Relaxed structures: Pd(001) on Sr2TiO4(001) (K2NiF4 structure)

The metal film is strained to fit the substrate, and the learned potential PET-MAD placed it. DFT then relaxed the substrate's upper half and the film's two nearest planes, with the rest of the film rigid.

The substrate's slab alone (40 O, 20 Sr and 10 Ti atoms), relaxed in r2SCAN+rVV10:
70
Lattice="3.875 7.7499 0 -7.7499 3.875 0 0 0 29.6558" pbc="T T F"
O 0.001 0.003 5.5
O -3.874 3.878 5.5
O 0.001 3.878 5.5
O -3.874 7.753 5.5
O 0.001 7.753 5.5
Sr -1.941 1.934 5.659
Sr -5.816 5.809 5.659
Sr -1.941 5.809 5.659
Sr 1.934 5.809 5.659
Sr -1.941 9.684 5.659
Ti -3.876 3.873 7.447
Ti -0.001 3.873 7.447
Ti -3.876 7.748 7.447
Ti -0.001 7.748 7.447
Ti 3.874 7.748 7.447
O -0.004 1.936 7.457
O -5.814 3.872 7.456
O -1.939 3.872 7.456
O 1.936 3.872 7.456
O -3.879 5.811 7.457
O -0.004 5.811 7.457
O -1.939 7.747 7.456
O 1.936 7.747 7.456
O -3.879 9.686 7.457
O -0.004 9.686 7.457
Sr -1.937 1.938 9.307
Sr -5.812 5.812 9.307
Sr -1.938 5.812 9.307
Sr 1.938 5.813 9.307
Sr -1.937 9.687 9.307
O 0 0 9.467
O -3.875 3.875 9.467
O 0 3.875 9.467
O -3.875 7.75 9.467
O 0 7.75 9.467
O -1.938 1.938 11.768
O -5.812 5.813 11.768
O -1.938 5.813 11.768
O 1.937 5.813 11.768
O -1.938 9.688 11.768
Sr 0 0 11.917
Sr -3.875 3.875 11.917
Sr 0 3.875 11.917
Sr -3.875 7.75 11.917
Sr 0 7.75 11.917
O -3.875 1.938 13.768
Ti -1.937 1.937 13.778
O 0 1.938 13.768
O -5.813 3.876 13.768
O -1.938 3.876 13.768
O 1.937 3.875 13.768
Ti -5.812 5.812 13.778
O -3.875 5.813 13.768
Ti -1.937 5.812 13.778
O 0 5.813 13.768
Ti 1.938 5.812 13.778
O -1.938 7.75 13.768
O 1.937 7.75 13.768
O -3.875 9.688 13.768
Ti -1.937 9.687 13.778
Sr 0 -0.001 15.554
Sr -3.875 3.874 15.554
Sr 0 3.874 15.554
Sr -3.875 7.749 15.554
Sr 0 7.749 15.554
O -1.938 1.939 15.723
O -5.813 5.814 15.723
O -1.938 5.814 15.723
O 1.937 5.814 15.723
O -1.938 9.689 15.723

The strained film alone (40 Pd atoms), relaxed in r2SCAN+rVV10:
40
Lattice="3.875 7.7499 0 -7.7499 3.875 0 0 0 29.6558" pbc="T T F"
Pd 0.694 1.862 18.024
Pd -2.018 2.25 18.024
Pd -4.73 2.637 18.024
Pd 1.082 4.575 18.024
Pd -1.63 4.962 18.024
Pd -4.343 5.35 18.024
Pd 1.469 7.287 18.024
Pd -1.243 7.675 18.024
Pd -3.955 8.062 18.024
Pd -3.568 10.774 18.024
Pd -0.855 0.7 19.962
Pd -0.467 3.413 19.962
Pd -3.18 3.8 19.962
Pd -5.892 4.188 19.962
Pd 2.633 5.738 19.962
Pd -0.08 6.125 19.962
Pd -2.792 6.513 19.962
Pd -5.505 6.9 19.962
Pd 0.308 8.838 19.962
Pd -2.405 9.225 19.962
Pd 0.697 1.864 21.907
Pd -2.016 2.251 21.907
Pd -4.728 2.639 21.907
Pd 1.084 4.576 21.907
Pd -1.628 4.963 21.907
Pd -4.341 5.351 21.907
Pd 1.472 7.288 21.907
Pd -1.241 7.676 21.907
Pd -3.953 8.063 21.907
Pd -3.566 10.776 21.907
Pd -0.853 0.701 23.853
Pd -0.466 3.413 23.853
Pd -3.178 3.801 23.853
Pd -5.891 4.189 23.853
Pd 2.634 5.739 23.853
Pd -0.078 6.126 23.853
Pd -2.791 6.513 23.853
Pd -5.503 6.901 23.853
Pd 0.309 8.838 23.853
Pd -2.403 9.226 23.853
